Relaxed crystal structures

Ir3B2 (Fdd2), relaxed in PBEsol:
{"group": "Fdd2", "cell": {"a": 10.035, "b": 12.033, "c": 3.885}, "sites": [["Ir", "8a", 0, 0, 0], ["Ir", "16b", 0.0056, 0.1671, 0.4966], ["B", "16b", 0.085, 0.3305, 0.4983]]}
